Relaxed structures: Pm-3m ZrRh3(111) on Fm-3m LaSb(100)

5 cells of ZrRh3(111) on 6 of LaSb(100), with [1-21] along [011]; the film is strained by +0.0% and −3.7% in the plane and +1.3% along its normal. The learned potential PET-MAD placed the film on the substrate, for up to three pairs of terminations. DFT then relaxed up to 6 Å on each side of the interface, with the rest of the substrate held and the rest of the film rigid, and the same atoms of each slab alone.

The interface (24 La, 90 Rh, 24 Sb and 30 Zr atoms), relaxed in r2SCAN+rVV10:
168
Lattice="-9.2471 0 0 -4.6235 -13.8706 0 0 0 38.4" pbc="T T F"
Sb -9.251 -13.856 7.357
Sb -4.627 -13.856 7.357
Sb -9.251 -9.233 7.357
Sb -4.627 -9.233 7.357
Sb -9.251 -4.609 7.357
Sb -4.627 -4.609 7.357
La -11.559 -11.541 7.518
La -6.935 -11.541 7.518
La -6.935 -6.918 7.518
La -2.312 -6.918 7.518
La -6.935 -2.294 7.518
La -2.312 -2.294 7.518
La -9.242 -13.858 10.646
La -4.619 -13.858 10.646
La -9.242 -9.234 10.646
La -4.619 -9.234 10.646
La -9.242 -4.611 10.646
La -4.619 -4.611 10.646
Sb -11.563 -11.548 10.676
Sb -6.94 -11.548 10.676
Sb -6.94 -6.924 10.676
Sb -2.316 -6.924 10.676
Sb -6.94 -2.301 10.676
Sb -2.316 -2.301 10.676
Sb -9.248 -13.866 13.839
Sb -9.248 -9.245 13.836
La -11.592 -11.556 13.894
La -6.913 -11.554 13.926
Sb -4.646 -9.241 13.891
La -6.939 -6.92 13.945
La -2.337 -6.927 13.921
Sb -9.264 -4.616 13.922
Sb -4.642 -4.623 13.922
La -6.961 -2.312 13.921
La -2.316 -2.318 13.946
Sb -0.023 0.001 13.892
La -9.339 -13.816 16.975
La -9.336 -9.304 16.97
Sb -11.528 -11.556 17.151
La -4.64 -9.223 17.181
Sb -2.358 -7.041 17.215
La -9.387 -4.732 17.205
La -4.76 -4.522 17.204
Sb -6.984 -2.209 17.226
La -0.021 -0.029 17.182
Sb -6.88 -11.56 17.434
Sb -6.998 -6.981 17.384
Sb -2.38 -2.273 17.378
Rh -10.141 -7.347 19.527
Rh -5.518 -1.922 19.536
Rh -10.175 -12.931 19.583
Rh -5.578 -12.928 19.647
Rh -10.173 -10.212 19.579
Rh -5.575 -10.213 19.647
Rh -5.537 -7.423 19.642
Rh -0.913 -1.85 19.638
Rh -3.221 -8.79 19.663
Rh -7.865 -5.966 19.711
Rh -3.239 -3.308 19.706
Rh -7.846 -0.485 19.661
Rh -7.931 -11.574 19.793
Rh -5.524 -4.706 19.767
Rh -10.146 -4.567 19.767
Zr -12.53 -11.575 19.904
Zr -7.86 -8.764 19.902
Zr -3.207 -6.05 19.906
Zr -7.83 -3.227 19.909
Zr -3.239 -0.515 19.903
Zr -10.915 -8.795 21.89
Zr -6.293 -0.483 21.891
Rh -13.239 -12.984 22.004
Rh -8.625 -12.969 22.022
Rh -10.907 -11.575 22.025
Zr -6.305 -11.574 21.982
Rh -8.625 -10.182 22.017
Rh -3.993 -10.166 22.007
Rh -6.283 -8.798 21.987
Rh -8.624 -7.396 22.001
Rh -3.996 -7.43 22.01
Rh -10.895 -6.036 22.024
Zr -6.298 -6.039 21.991
Rh -8.599 -4.647 22.042
Rh -3.975 -4.633 22.043
Rh -6.272 -3.241 22.025
Zr -1.675 -3.237 21.991
Rh -4.001 -1.884 21.999
Rh -8.621 -1.849 22.014
Rh -1.66 -0.48 21.987
Rh -11.67 -12.967 24.265
Rh -7.053 -12.958 24.274
Zr -9.359 -11.575 24.322
Rh -4.744 -11.576 24.28
Rh -11.67 -10.18 24.262
Rh -7.054 -10.191 24.276
Rh -9.374 -8.802 24.272
Zr -4.741 -8.804 24.317
Rh -11.668 -7.425 24.276
Rh -7.049 -7.413 24.277
Zr -9.356 -6.025 24.325
Rh -4.739 -6.034 24.29
Rh -7.045 -4.64 24.288
Rh -2.419 -4.639 24.287
Zr -4.732 -3.255 24.325
Rh -9.363 -3.248 24.291
Rh -7.043 -1.851 24.275
Rh -2.426 -1.866 24.279
Zr -9.365 -0.475 24.317
Rh -4.75 -0.482 24.272
Rh -10.11 -12.964 26.567
Rh -5.486 -12.964 26.567
Zr -12.422 -11.577 26.567
Rh -7.798 -11.577 26.567
Rh -10.11 -10.19 26.567
Rh -5.486 -10.19 26.567
Zr -7.798 -8.803 26.567
Rh -3.174 -8.803 26.567
Rh -10.11 -7.415 26.567
Rh -5.486 -7.415 26.567
Rh -7.798 -6.028 26.567
Zr -3.175 -6.028 26.567
Rh -10.11 -4.641 26.567
Rh -5.486 -4.641 26.567
Zr -7.798 -3.254 26.567
Rh -3.175 -3.254 26.567
Rh -5.486 -1.867 26.567
Rh -0.863 -1.867 26.567
Rh -7.798 -0.48 26.567
Zr -3.175 -0.48 26.567
Rh -13.165 -12.97 28.844
Rh -8.539 -12.958 28.843
Rh -10.851 -11.578 28.847
Zr -6.227 -11.575 28.846
Rh -8.541 -10.196 28.844
Rh -3.915 -10.184 28.843
Zr -10.85 -8.801 28.846
Rh -6.228 -8.804 28.847
Rh -8.539 -7.41 28.843
Rh -3.917 -7.422 28.844
Rh -10.851 -6.03 28.847
Zr -6.227 -6.027 28.846
Rh -8.541 -4.648 28.844
Rh -3.915 -4.636 28.843
Rh -6.228 -3.256 28.847
Zr -1.603 -3.253 28.846
Rh -8.539 -1.862 28.843
Rh -3.917 -1.874 28.844
Zr -6.227 -0.479 28.846
Rh -1.604 -0.481 28.847
Rh -11.588 -12.972 31.086
Rh -6.961 -12.957 31.085
Zr -9.282 -11.58 31.065
Rh -4.661 -11.579 31.072
Rh -11.585 -10.182 31.085
Rh -6.964 -10.198 31.086
Rh -9.284 -8.805 31.072
Zr -4.658 -8.806 31.065
Rh -11.588 -7.424 31.086
Rh -6.961 -7.408 31.085
Zr -9.282 -6.032 31.065
Rh -4.661 -6.031 31.072
Rh -6.964 -4.65 31.086
Rh -2.338 -4.634 31.085
Rh -9.284 -3.256 31.072
Zr -4.658 -3.258 31.065
Rh -6.961 -1.86 31.085
Rh -2.341 -1.876 31.086
Zr -9.282 -0.484 31.065
Rh -4.661 -0.482 31.072

The strained slab of Pm-3m ZrRh3(111) alone (90 Rh and 30 Zr atoms), relaxed in r2SCAN+rVV10:
120
Lattice="-9.2471 0 0 -4.6235 -13.8706 0 0 0 25.6" pbc="T T F"
Rh -10.199 -12.971 7.134
Rh -5.575 -12.956 7.126
Rh -7.887 -11.577 7.136
Rh -10.198 -10.182 7.126
Rh -5.576 -10.197 7.134
Rh -3.263 -8.803 7.136
Rh -10.199 -7.423 7.134
Rh -5.574 -7.408 7.126
Rh -7.886 -6.029 7.136
Rh -10.198 -4.634 7.126
Rh -5.576 -4.648 7.134
Rh -3.263 -3.255 7.136
Rh -5.575 -1.86 7.126
Rh -0.952 -1.874 7.134
Rh -7.886 -0.48 7.136
Zr -12.5 -11.577 7.165
Zr -7.876 -8.802 7.165
Zr -3.253 -6.029 7.166
Zr -7.876 -3.254 7.165
Zr -3.253 -0.481 7.166
Rh -13.24 -12.953 9.376
Rh -8.617 -12.971 9.375
Rh -10.934 -11.576 9.375
Zr -6.313 -11.576 9.372
Rh -8.617 -10.179 9.376
Rh -3.994 -10.197 9.375
Zr -10.937 -8.802 9.372
Rh -6.31 -8.802 9.375
Rh -8.617 -7.423 9.375
Rh -3.993 -7.405 9.376
Rh -10.934 -6.028 9.375
Zr -6.313 -6.028 9.372
Rh -8.617 -4.63 9.376
Rh -3.994 -4.648 9.376
Rh -6.31 -3.253 9.375
Zr -1.69 -3.254 9.371
Rh -8.617 -1.874 9.375
Rh -3.993 -1.856 9.376
Zr -6.313 -0.48 9.372
Rh -1.687 -0.479 9.375
Rh -11.676 -12.959 11.651
Rh -7.054 -12.961 11.652
Zr -9.368 -11.571 11.683
Rh -4.745 -11.572 11.652
Rh -11.678 -10.187 11.652
Rh -7.053 -10.185 11.651
Rh -9.368 -8.798 11.652
Zr -4.744 -8.797 11.683
Rh -11.676 -7.411 11.651
Rh -7.054 -7.413 11.652
Zr -9.367 -6.023 11.683
Rh -4.745 -6.024 11.652
Rh -7.053 -4.637 11.651
Rh -2.431 -4.639 11.652
Rh -9.368 -3.25 11.652
Zr -4.744 -3.249 11.683
Rh -7.055 -1.865 11.652
Rh -2.429 -1.863 11.651
Zr -9.367 -0.475 11.683
Rh -4.745 -0.476 11.652
Rh -10.115 -12.962 13.939
Rh -5.491 -12.962 13.939
Zr -12.427 -11.575 13.939
Rh -7.803 -11.575 13.939
Rh -10.115 -10.188 13.939
Rh -5.491 -10.188 13.939
Zr -7.803 -8.801 13.939
Rh -3.179 -8.801 13.939
Rh -10.115 -7.413 13.939
Rh -5.491 -7.413 13.939
Rh -7.803 -6.027 13.939
Zr -3.179 -6.027 13.939
Rh -10.115 -4.639 13.939
Rh -5.491 -4.639 13.939
Zr -7.803 -3.252 13.939
Rh -3.179 -3.252 13.939
Rh -5.491 -1.865 13.939
Rh -0.868 -1.865 13.939
Rh -7.803 -0.478 13.939
Zr -3.18 -0.478 13.939
Rh -13.17 -12.968 16.216
Rh -8.544 -12.957 16.215
Rh -10.856 -11.576 16.219
Zr -6.232 -11.573 16.218
Rh -8.546 -10.194 16.216
Rh -3.92 -10.182 16.215
Zr -10.855 -8.799 16.218
Rh -6.233 -8.802 16.219
Rh -8.544 -7.408 16.215
Rh -3.922 -7.42 16.216
Rh -10.856 -6.028 16.219
Zr -6.232 -6.025 16.218
Rh -8.546 -4.646 16.216
Rh -3.92 -4.634 16.215
Rh -6.233 -3.254 16.219
Zr -1.608 -3.251 16.218
Rh -8.544 -1.86 16.215
Rh -3.922 -1.872 16.216
Zr -6.232 -0.477 16.218
Rh -1.609 -0.479 16.219
Zr -9.287 -11.579 18.437
Rh -4.666 -11.577 18.444
Rh -9.29 -8.803 18.444
Zr -4.663 -8.804 18.437
Zr -9.287 -6.03 18.437
Rh -4.666 -6.029 18.444
Rh -9.29 -3.255 18.444
Zr -4.663 -3.256 18.437
Zr -9.287 -0.482 18.437
Rh -4.666 -0.48 18.444
Rh -11.593 -12.97 18.458
Rh -6.966 -12.955 18.457
Rh -11.59 -10.181 18.457
Rh -6.969 -10.196 18.458
Rh -11.593 -7.422 18.458
Rh -6.966 -7.406 18.457
Rh -6.969 -4.648 18.458
Rh -2.343 -4.632 18.457
Rh -6.966 -1.858 18.457
Rh -2.346 -1.874 18.458
